Relaxed structures from a DFT study of these cases:
- the reaction Hf* + CH3CN(g) → Hf(CH3CN)* at a top Hf atom (originally bonded to already come out onto the surface, 6.3 Å from its site, and has 6 F) on fluorinated monoclinic HfO2(-111), with 18.3 F per nm²
- the reaction Hf(CH3CN)* + 4 F* → Hf vacancy + HfF4(CH3CN)(g) at a top Hf atom (originally bonded to already come out onto the surface, 6.3 Å from its site, and has 6 F) on fluorinated monoclinic HfO2(-111), with 18.3 F per nm²
- the reaction Hf* + 4 F* → Hf vacancy + HfF4(g) at a top Hf atom (originally bonded to already come out onto the surface, 6.3 Å from its site, and has 6 F) on fluorinated monoclinic HfO2(-111), with 18.3 F per nm²
- the reaction Hf* + 4 F* + CH3CN(g) → Hf vacancy + HfF4(CH3CN)(g) at a top Hf atom (originally bonded to already come out onto the surface, 6.3 Å from its site, and has 6 F) on fluorinated monoclinic HfO2(-111), with 18.3 F per nm²
- a top Hf atom (originally bonded to already come out onto the surface, 6.3 Å from its site, and has 6 F) carrying 1 CH3CN on fluorinated monoclinic HfO2(-111), with 18.3 F per nm²

They can include metastable forms and reference structures, such as a clean host or a free molecule. Learned potentials proposed many of the starting structures, and made any amorphous part.

A slab (C2F48H3Hf36NO48), relaxed in r2SCAN+rVV10 with the first 48 atoms held:
138
Lattice="11.8704 0 0 -4.9449 11.0328 0 0 0 30" pbc="T T F"
F 9.338 1.95 6.002
F 3.736 5.632 6
F -1.868 9.308 6
F 6.496 1.331 6.55
F 0.893 5.012 6.549
F 7.156 8.689 6.55
F 2.478 2.904 6.79
F 8.741 6.584 6.793
F 3.136 10.257 6.793
F -0.059 2.375 6.91
F 6.208 6.051 6.912
F 0.603 9.726 6.913
F 7.902 3.656 7.112
F 2.297 7.333 7.113
F -3.308 11.009 7.113
F 10.588 0.273 7.436
F 4.982 3.952 7.436
F -0.624 7.63 7.437
O 4.238 0.622 7.831
Hf 9.644 2.478 7.787
O -1.368 4.301 7.831
Hf 4.039 6.155 7.787
O 4.898 7.978 7.832
Hf -1.566 9.832 7.787
Hf 6.326 0.195 8.047
Hf 0.721 3.875 8.045
Hf 6.986 7.552 8.046
Hf 3.796 2.488 8.232
Hf -1.809 6.166 8.234
Hf 4.457 9.844 8.233
F 8.348 0.873 8.5
F 2.743 4.551 8.499
F -2.862 8.229 8.502
Hf 0.484 0.349 8.714
Hf 6.749 4.027 8.713
Hf 1.143 7.705 8.713
F 1.806 2.053 8.871
O 5.873 2.157 8.941
F 8.072 5.729 8.873
O 0.267 5.835 8.941
F 2.467 9.407 8.875
O 6.533 9.512 8.942
O -0.677 2.062 9.205
O 5.588 5.74 9.205
O -0.017 9.419 9.206
O 8.494 3.226 9.455
O 2.889 6.904 9.455
O -2.716 10.583 9.456
O 3.799 2.906 10.177
O -1.814 6.584 10.175
O 4.483 10.275 10.18
O 6.601 0.198 10.471
O 0.977 3.808 10.463
O 7.281 7.578 10.518
O 0.226 0.261 10.812
O 6.483 3.939 10.81
O 0.844 7.63 10.802
Hf 5.523 1.966 11.055
Hf -0.1 5.637 11.081
Hf 6.134 9.331 11.123
Hf -0.296 2.296 11.239
O 4.876 7.763 11.224
O 4.203 0.426 11.256
O -1.39 4.075 11.307
Hf 5.968 5.992 11.294
Hf 0.364 9.672 11.309
Hf 8.525 3.493 11.54
Hf 2.903 7.125 11.503
Hf -2.664 10.84 11.497
O 9.646 1.693 11.553
O 4.051 5.337 11.553
O -1.58 9.041 11.58
Hf 8.359 0.128 11.73
Hf -2.86 7.461 11.747
Hf 2.727 3.818 11.754
O 7.992 5.552 12.043
O 2.392 9.211 11.966
O 1.778 1.813 12.094
O 1.656 5.579 12.116
O 7.23 1.911 12.306
O -3.97 9.299 12.381
O 4.491 2.833 12.629
O -1.184 6.495 12.636
O 5.119 10.199 12.693
F -0.128 2.635 13.305
O 5.909 6.214 13.391
O 0.436 10.084 13.39
O 3.413 7.477 13.523
O 8.707 3.675 13.618
O -2.287 10.942 13.659
O 3.062 11.007 13.813
O 2.456 3.652 13.902
O -3.221 7.337 13.891
F 0.787 7.547 13.996
Hf 2.181 9.11 14.043
Hf 1.47 1.666 14.187
Hf 7.691 5.374 14.156
F 0.122 5.014 14.284
O 0.189 0.109 14.429
F 9.891 1.65 14.386
Hf 4.552 3.242 14.51
O 6.432 3.746 14.506
Hf -3.533 9.354 14.523
Hf 7.834 2.088 14.609
Hf -1.1 6.792 14.589
F 6.209 8.682 14.566
Hf 5.105 10.699 14.689
F 5.752 1.37 14.872
Hf 4.732 6.899 14.943
O -1.488 8.735 15.04
Hf -0.671 10.579 15.127
F 3.381 1.711 15.306
O 4.006 5.038 15.257
F 3.878 9.083 15.338
F -2.46 5.528 15.444
Hf 1.81 5.032 15.484
F 0.971 2.889 15.727
F 1.148 9.57 15.744
F 6.648 6.146 15.753
F 2.607 6.918 15.818
F 8.629 0.536 16.036
F -2.725 10.656 15.994
F 0.165 6.317 16.202
F 8.035 2.952 16.311
F 7.862 8.516 16.465
F 5.896 10.267 16.578
F 4.618 0.091 16.947
F 5.07 7.614 16.881
F 2.099 4.533 17.27
Hf 6.479 8.771 17.946
H 1.67 10.532 17.999
H 7.612 0.926 18.333
C 2.392 10.966 18.696
N 4.533 9.525 18.792
C 3.574 10.16 18.75
F 6.835 7.243 18.994
F -4.473 10.043 18.991
H 6.89 0.004 19.688

A slab (C2F48H3Hf36NO48), relaxed in r2SCAN+rVV10 with the first 48 atoms held:
138
Lattice="11.8704 0 0 -4.9449 11.0328 0 0 0 30" pbc="T T F"
F 9.338 1.95 6.002
F 3.736 5.632 6
F -1.868 9.308 6
F 6.496 1.331 6.55
F 0.893 5.012 6.549
F 7.156 8.689 6.55
F 2.478 2.904 6.79
F 8.741 6.584 6.793
F 3.136 10.257 6.793
F -0.059 2.375 6.91
F 6.208 6.051 6.912
F 0.603 9.726 6.913
F 7.902 3.656 7.112
F 2.297 7.333 7.113
F -3.308 11.009 7.113
F 10.588 0.273 7.436
F 4.982 3.952 7.436
F -0.624 7.63 7.437
O 4.238 0.622 7.831
Hf 9.644 2.478 7.787
O -1.368 4.301 7.831
Hf 4.039 6.155 7.787
O 4.898 7.978 7.832
Hf -1.566 9.832 7.787
Hf 6.326 0.195 8.047
Hf 0.721 3.875 8.045
Hf 6.986 7.552 8.046
Hf 3.796 2.488 8.232
Hf -1.809 6.166 8.234
Hf 4.457 9.844 8.233
F 8.348 0.873 8.5
F 2.743 4.551 8.499
F -2.862 8.229 8.502
Hf 0.484 0.349 8.714
Hf 6.749 4.027 8.713
Hf 1.143 7.705 8.713
F 1.806 2.053 8.871
O 5.873 2.157 8.941
F 8.072 5.729 8.873
O 0.267 5.835 8.941
F 2.467 9.407 8.875
O 6.533 9.512 8.942
O -0.677 2.062 9.205
O 5.588 5.74 9.205
O -0.017 9.419 9.206
O 8.494 3.226 9.455
O 2.889 6.904 9.455
O -2.716 10.583 9.456
O 3.797 2.923 10.162
O -1.813 6.588 10.174
O 4.481 10.271 10.179
O 0.971 3.812 10.449
O 6.6 0.199 10.47
O 7.291 7.563 10.52
O 0.227 0.254 10.807
O 6.476 3.936 10.817
O 0.858 7.646 10.803
Hf 5.513 1.968 11.051
Hf -0.1 5.643 11.071
Hf 6.154 9.315 11.093
O 4.194 0.423 11.233
Hf -0.308 2.296 11.238
O 4.889 7.759 11.224
O -1.382 4.075 11.303
Hf 5.986 5.979 11.333
Hf 0.362 9.672 11.314
Hf 8.522 3.505 11.547
Hf 2.917 7.143 11.51
Hf -2.665 10.841 11.5
O 9.639 1.685 11.562
O 4.061 5.345 11.599
O -1.584 9.045 11.597
Hf 8.352 0.132 11.725
Hf 2.711 3.829 11.722
Hf -2.866 7.441 11.766
O 2.406 9.232 11.988
O 1.722 1.837 12.099
O 8.008 5.537 12.073
O 1.661 5.599 12.099
O 7.213 1.899 12.314
O -3.969 9.289 12.386
O 4.394 2.785 12.582
O -1.167 6.508 12.621
O 5.152 10.207 12.657
F -0.272 2.494 13.348
O 5.967 6.247 13.422
O 0.461 10.105 13.388
O 3.457 7.538 13.541
O 8.783 3.628 13.575
O -2.288 10.978 13.655
O 8.083 0.024 13.861
O 2.411 3.674 13.874
O -3.208 7.319 13.915
F 0.829 7.558 13.962
Hf 2.19 9.138 14.072
Hf 1.433 1.688 14.184
O 6.333 3.744 14.251
F 0.125 5.029 14.272
Hf 7.746 5.28 14.269
O 0.206 0.082 14.433
Hf 4.465 3.246 14.45
Hf -3.501 9.341 14.518
Hf 7.718 2.149 14.59
Hf -1.071 6.829 14.564
F 6.189 8.695 14.577
Hf 5.154 10.666 14.601
F 5.594 1.394 14.705
F 9.79 1.582 14.932
Hf 4.766 6.88 14.934
O -1.474 8.765 15.009
Hf -0.672 10.628 15.12
O 3.982 5.045 15.24
F 3.299 1.759 15.341
F 3.843 9.212 15.4
Hf 1.801 5.067 15.484
F -2.361 5.584 15.471
F 0.94 2.929 15.71
F 1.11 9.56 15.75
F 6.635 6.087 15.8
F 2.621 6.952 15.814
F 8.017 3.675 15.92
F -2.702 10.646 15.997
F 0.199 6.369 16.182
F 7.639 1.104 16.256
F 7.803 8.595 16.465
F 5.746 10.37 16.591
F 5.088 7.655 16.847
F 4.624 0.158 16.925
F 2.076 4.568 17.271
H 6.919 0.087 17.949
Hf 6.416 8.876 17.944
H 1.317 9.578 18.53
N 4.429 9.435 18.81
C 3.354 9.847 18.795
C 2.027 10.376 18.752
F 6.82 7.393 19.034
F 7.281 10.207 18.959
H 1.784 10.84 19.708
